Relaxed structures: amorphous Fe70B22Hf8

A learned potential made each cell by melting and quenching, and DFT then relaxed it at 0 K.

A cell of the glass, with its volume free (22 B, 70 Fe and 8 Hf atoms), relaxed in r2SCAN:
100
Lattice="10.3532 0 0 0 10.3532 0 0 0 10.3532" pbc="T T T"
B 3.836 3.676 0.019
Fe 9.243 6.687 0.034
B 8.524 8.619 0.112
Fe 6.495 1.203 0.243
B 7.944 2.682 0.237
Fe 4.855 5.408 0.203
B 0.642 1.181 0.56
Fe 4.724 9.966 0.572
Fe 0.446 4.958 0.715
Fe 0.086 9.339 0.866
Fe 3.53 7.121 0.988
Fe 7.078 7.26 0.972
Fe 2.421 0.373 1.15
Fe 9.105 1.262 1.229
Fe 7.141 4.711 1.231
B 2.09 8.671 1.233
Fe 2.717 4.689 1.617
Fe 7.596 9.783 1.582
Fe 9.145 3.611 1.81
B 9.02 8.08 1.872
Fe 0.968 2.691 2.013
Hf 4.376 2.531 2.065
Fe 0.913 7.148 2.145
B 5.89 0.564 2.244
Fe 5.542 8.588 2.207
B 0.497 0.738 2.292
Fe 8.859 5.981 2.447
Fe 7.312 2.15 2.658
Hf 5.273 5.891 2.905
B 2.777 6.236 2.908
Fe 3.32 8.259 2.914
B 2.352 1.232 3.045
B 9.477 1.794 3.126
Fe 1.373 9.46 3.133
Fe 4.162 0.03 3.251
Fe 9.237 9.985 3.254
Fe 0.981 5.039 3.436
B 2.274 3.049 3.461
Fe 7.523 7.834 3.466
B 5.661 1.409 3.913
Fe 6.784 9.981 3.913
Fe 7.526 4.503 3.969
Fe 9.899 7.563 4.075
Fe 0.752 1.453 4.313
Fe 9.662 3.488 4.276
Fe 3.384 4.61 4.324
B 9.463 5.522 4.34
Fe 5.56 3.42 4.518
Fe 4.98 8.257 4.593
Fe 3.572 1.893 4.731
Hf 2.123 7.324 5.033
B 8.558 9.104 5.068
Fe 2.733 9.974 5.153
Fe 0.177 9.695 5.259
Hf 7.929 1.442 5.354
Fe 7.931 6.461 5.416
Fe 1.566 3.371 5.453
Fe 5.389 6.108 5.606
Fe 5.236 0.107 5.692
Fe 0.423 5.588 5.9
Fe 6.926 8.604 6.171
B 4.618 4.335 6.317
B 3.391 3.133 6.396
Fe 5.423 2.253 6.58
Fe 9.899 7.811 6.567
Fe 0.642 1.222 6.695
Fe 2.749 5.183 6.765
Hf 9.66 3.571 7.041
Hf 6.849 4.322 7.07
Hf 4.356 8.286 7.2
Fe 1.483 9.31 7.181
Fe 9.044 10.065 7.249
B 6.52 6.82 7.335
Hf 3.34 0.897 7.562
Fe 8.573 6.249 7.727
Fe 2.012 7.174 7.789
Fe 1.745 3.069 7.872
Fe 4.723 5.792 8.055
Fe 6.182 10.339 8.146
Fe 7.683 2.063 8.348
Fe 4.163 3.499 8.344
Fe 0.336 5.771 8.394
B 5.58 1.91 8.582
Fe 7.563 8.28 8.553
Fe 10.174 8.498 8.891
Fe 0.967 0.432 9.068
B 0.556 4.007 9.257
Fe 6.832 5.923 9.309
B 3.473 6.991 9.268
Fe 2.528 5.076 9.392
Fe 9.889 2.283 9.491
Fe 8.643 4.342 9.48
Fe 2.695 9.085 9.523
Fe 8.562 0.125 9.553
Fe 5.337 7.901 9.705
Fe 6.095 3.485 9.842
Fe 4.037 1.593 9.917
B 6.754 9.413 10.087
Fe 1.424 7.146 10.187
Fe 1.983 2.745 10.254

A cell of the glass, with its volume free (22 B, 70 Fe and 8 Hf atoms), relaxed in r2SCAN:
100
Lattice="10.3531 0 0 0 10.3531 0 0 0 10.3531" pbc="T T T"
Fe 1.735 2.133 0.041
Fe 5.503 3.192 0.043
Fe 0.767 5.782 0.132
Fe 1.472 8.085 0.056
Fe 3.762 8.852 0.341
Fe 7.445 1.419 0.368
Fe 3.985 1.014 0.459
B 9.232 4.808 0.503
Fe 9.537 2.703 0.745
B 7.717 5.806 0.741
B 1.625 4.089 0.863
B 7.156 3.204 1.255
Fe 9.454 6.853 1.256
Fe 5.589 7.433 1.328
Fe 3.559 3.448 1.445
Fe 5.996 4.897 1.695
Fe 7.545 9.903 1.936
Hf 1.741 9.923 2.027
Fe 1.349 2.527 2.233
B 4.312 5.828 2.206
Fe 3.158 7.549 2.233
Fe 0.195 4.7 2.307
Fe 5.477 2.261 2.375
Fe 8.257 4.474 2.417
B 3.326 1.621 2.46
Fe 2.393 5.261 2.522
Fe 7.485 6.833 2.614
Hf 4.777 9.831 2.574
Fe 7.918 1.961 2.689
Fe 9.422 8.638 2.745
B 9.744 2.853 2.849
Fe 9.87 0.705 2.857
Fe 0.992 7.168 3.093
Fe 4.475 4.322 3.677
Fe 6.854 8.667 3.821
Fe 9.346 6.122 3.945
Fe 5.023 6.952 3.868
Fe 6.62 0.714 4.14
Fe 2.025 1.105 4.072
B 8.457 9.949 4.089
B 0.316 2.121 4.155
Fe 2.179 3.521 4.247
B 0.953 5.29 4.219
B 3.059 9.921 4.343
Fe 4.31 1.644 4.453
Fe 2.858 8.046 4.581
Fe 9.468 3.825 4.674
Hf 6.717 3.394 4.891
Fe 2.862 5.727 5.025
Fe 6.935 6.096 5.016
Hf 0.436 9.44 5.108
Fe 4.987 9.492 5.129
Fe 8.817 1.42 5.162
Fe 8.59 7.84 5.289
B 4.983 5.311 5.461
B 2.627 2.191 5.749
B 6.364 8.067 5.708
Fe 0.614 6.754 5.768
Fe 0.673 1.628 6.107
Fe 7.553 9.776 6.13
Fe 4.294 3.365 6.246
Fe 5.876 1.299 6.312
Fe 4.576 7.305 6.393
Hf 0.98 4.121 6.613
Fe 8.86 5.487 6.639
B 2.315 7.643 6.591
Hf 3.069 10.296 6.726
Fe 8.564 2.856 7.138
Fe 6.535 4.944 7.232
Fe 3.121 5.652 7.377
Fe 9.301 0.247 7.456
Fe 6.972 7.27 7.493
Fe 5.574 9.539 7.487
B 6.255 2.934 7.583
Fe 9.157 8.076 7.723
Fe 2.726 2.35 7.835
Fe 0.932 8.946 7.978
B 4.955 6.245 8.161
Fe 0.93 6.448 8.2
Fe 7.229 1.049 8.33
Fe 3.205 8.08 8.411
B 7.527 9.271 8.428
Fe 0.536 1.603 8.504
Fe 4.602 4.137 8.465
Fe 4.865 1.499 8.551
Fe 10.007 3.907 9.001
B 4.257 9.888 9.03
Fe 2.049 4.194 9.108
Fe 8.736 5.961 9.134
B 8.933 1.926 9.162
Fe 5.448 7.938 9.191
Fe 7.619 3.638 9.381
Fe 2.204 10.311 9.462
Fe 6.28 5.708 9.636
B 10.002 7.569 9.592
B 3.578 2.821 9.705
Fe 7.71 7.887 10.19
Fe 6.13 9.941 10.16
Hf 9.509 9.994 10.153
Hf 3.579 6.018 10.262

A cell of the glass, with its volume free (22 B, 70 Fe and 8 Hf atoms), relaxed in r2SCAN:
100
Lattice="10.3542 0 0 0 10.3542 0 0 0 10.3542" pbc="T T T"
Fe 7.189 7.109 0.164
Fe 1.978 8.826 0.18
Fe 4.41 8.062 0.251
B 3.433 5.792 0.36
Fe 1.311 6.198 0.448
Fe 4.05 0.35 0.633
B 2.335 4.31 0.574
Fe 8.347 9.2 0.863
B 10.05 2.461 1.032
Fe 8.097 1.3 1.058
B 10.311 8.577 1.056
Fe 0.233 0.276 1.298
Fe 6.112 3.691 1.35
Fe 5.412 6.134 1.428
Fe 1.843 2.326 1.485
B 5.922 0.585 1.589
B 7.546 5.553 1.664
B 2.324 0.22 1.873
Fe 9.579 6.828 1.852
B 3.388 9.112 1.883
Fe 0.537 4.272 1.971
Fe 5.562 8.784 2.049
Fe 3.245 7.012 2.127
Fe 4.298 2.288 2.219
Fe 8.398 3.518 2.186
Fe 3.603 4.582 2.155
Fe 1.419 8.459 2.492
Fe 7.51 7.455 2.846
Fe 6.659 1.932 2.992
Fe 7.285 9.994 3.108
Fe 4.416 0.203 3.229
Fe 9.623 9.215 3.212
B 2.504 1.658 3.255
Fe 6.384 5.085 3.332
B 5.494 7.167 3.325
Hf 9.952 1.755 3.416
Fe 1.078 6.072 3.467
Fe 8.844 5.316 3.554
Fe 2.274 3.68 3.867
Fe 3.731 8.445 3.936
Fe 1.774 10.33 4.005
B 9.404 7.236 4.089
Fe 5.038 3.462 4.19
Fe 7.665 3.169 4.642
Fe 10.321 4.035 4.759
Hf 4.001 5.973 4.789
Fe 5.953 8.734 4.862
Fe 5.816 1.067 5.039
Fe 3.648 1.834 4.952
Fe 7.317 6.523 5.078
Fe 8.049 0.65 5.15
B 1.683 5.174 5.348
Hf 1.392 8.077 5.25
Fe 1.442 1.978 5.442
Fe 8.542 8.534 5.589
Fe 10.263 10.286 5.638
B 8.332 4.677 5.809
Fe 3.736 10.015 5.794
Fe 9.986 6.114 5.851
Fe 6.102 4.583 6.05
B 1.834 0.127 6.218
Fe 9.525 2.327 6.18
B 5.206 2.637 6.285
Fe 3.453 3.948 6.288
B 5.797 6.783 6.452
B 6.838 8.115 6.745
Fe 4.047 7.991 6.763
Fe 1.205 3.843 6.984
B 9.487 4.371 7.057
Fe 2.097 6.299 7.063
Hf 6.134 0.017 7.374
Fe 10.076 7.991 7.436
Fe 8.861 0.224 7.486
Hf 7.518 2.833 7.621
Fe 4.629 5.675 7.63
Hf 3.255 1.706 7.742
Hf 7.857 6.117 7.744
Fe 0.677 1.3 7.755
Fe 1.886 9.219 7.835
B 9.939 3.216 8.222
Fe 5.127 3.405 8.266
Fe 0.311 5.561 8.455
Fe 5.713 7.694 8.521
Fe 7.931 8.716 8.612
Fe 2.877 4.607 8.833
Fe 4.007 9.603 8.81
Fe 3.057 7.147 8.978
B 1.055 7.579 8.956
B 7.801 0.503 9.295
Fe 10.245 9.569 9.374
Fe 9.502 1.653 9.538
Fe 6.32 4.898 9.636
Fe 1.107 3.209 9.659
B 4.795 6.199 9.695
Fe 9.552 7.274 9.821
Fe 1.893 0.781 9.875
Fe 6.016 1.786 10.001
Fe 6.231 9.678 10.123
Fe 3.757 2.804 10.249
Hf 8.981 4.515 10.218

A cell of the glass, with its volume free (22 B, 70 Fe and 8 Hf atoms), relaxed in r2SCAN:
100
Lattice="10.3689 0 0 0 10.3689 0 0 0 10.3689" pbc="T T T"
Fe 1.174 5.523 0.106
Fe 9.269 9.93 0.273
Fe 2.359 7.547 0.383
Fe 6.244 9.149 0.381
Fe 8.254 3.43 0.585
Fe 9.112 5.86 0.624
Fe 0.067 1.833 0.841
B 10.308 4.019 0.914
Fe 4.838 6.986 0.856
B 7.128 7.208 1.029
Fe 3.782 9.245 0.992
Fe 6.378 1.224 1.069
B 4.219 1.291 1.117
Fe 6.509 5.265 1.107
Fe 5.157 3.385 1.27
Fe 0.095 7.805 1.344
Fe 3.381 5.197 1.531
Fe 2.299 0.858 1.685
B 1.896 9.06 1.84
Fe 8.219 8.659 2.024
B 1.731 6.364 2.085
Fe 1.555 3.798 2.219
Fe 0.177 10.016 2.394
B 6.732 10.012 2.412
Fe 8.491 0.9 2.588
Fe 9.49 3.123 2.616
Fe 10.283 5.48 2.69
Fe 5.941 7.973 2.73
Fe 3.401 7.672 2.844
Fe 4.741 10.259 2.8
Fe 7.098 3.5 2.854
Fe 7.93 6.155 2.974
Hf 3.748 2.408 3.266
Fe 0.818 1.743 3.469
Fe 6.317 1.411 3.639
Hf 5.111 5.365 3.554
Fe 0.975 7.835 3.581
Fe 2.384 10.056 3.781
Fe 2.251 5.397 3.945
B 8.824 4.343 3.958
Fe 8.954 8.145 4.135
B 1.858 3.381 4.283
B 4.131 9.077 4.472
B 4.924 7.558 4.61
Fe 8.255 2.15 4.929
Hf 6.686 9.474 4.851
Fe 0.061 3.458 5.125
Fe 7.278 4.613 5.146
Fe 2.763 7.491 5.111
Fe 5.584 3.06 5.206
Fe 6.864 6.871 5.222
Hf 9.882 6.091 5.294
Hf 10.231 10.326 5.265
Fe 4.326 0.62 5.359
Fe 2.143 1.755 5.581
Fe 3.362 3.929 5.681
B 6.374 1.278 5.801
Fe 4.379 6.071 6.133
Fe 2.415 9.569 6.146
Fe 1.725 5.575 6.48
Fe 4.64 8.482 6.555
Fe 0.891 7.922 6.941
B 5.716 0.121 6.96
Fe 7.943 0.365 7.017
B 0.074 4.322 7.026
Fe 8.478 4.61 7.105
Hf 8.618 8.12 7.101
Fe 9.774 2.184 7.215
Fe 7.195 2.591 7.224
Fe 5.768 4.536 7.161
B 2.931 7.25 7.183
B 4.052 10.243 7.51
Hf 4.385 2.273 7.632
Fe 1.651 3.221 7.581
Fe 6.433 6.712 7.602
Fe 1.992 0.87 7.885
Fe 3.225 4.965 8.073
Fe 10.215 10.14 8.127
Fe 10.272 5.952 8.281
Fe 6.292 8.936 8.264
Fe 2.6 8.916 8.506
B 2.034 6.747 8.701
B 8.278 3.412 8.774
Fe 4.313 7.342 8.84
B 8.104 9.829 8.916
Fe 6.32 0.773 9.011
B 0.511 1.718 9.083
Fe 7.675 5.393 9.144
Fe 10.18 3.717 9.252
Fe 0.307 7.991 9.344
Fe 8.62 1.502 9.385
Fe 6.373 3.182 9.454
Fe 5.15 5.159 9.477
Fe 3.915 0.297 9.583
B 6.312 7.083 9.723
Fe 8.287 7.847 9.734
B 3.223 5.844 9.947
B 4.905 1.979 10.059
Hf 2.619 2.897 10.197
Fe 1.341 10.215 10.218
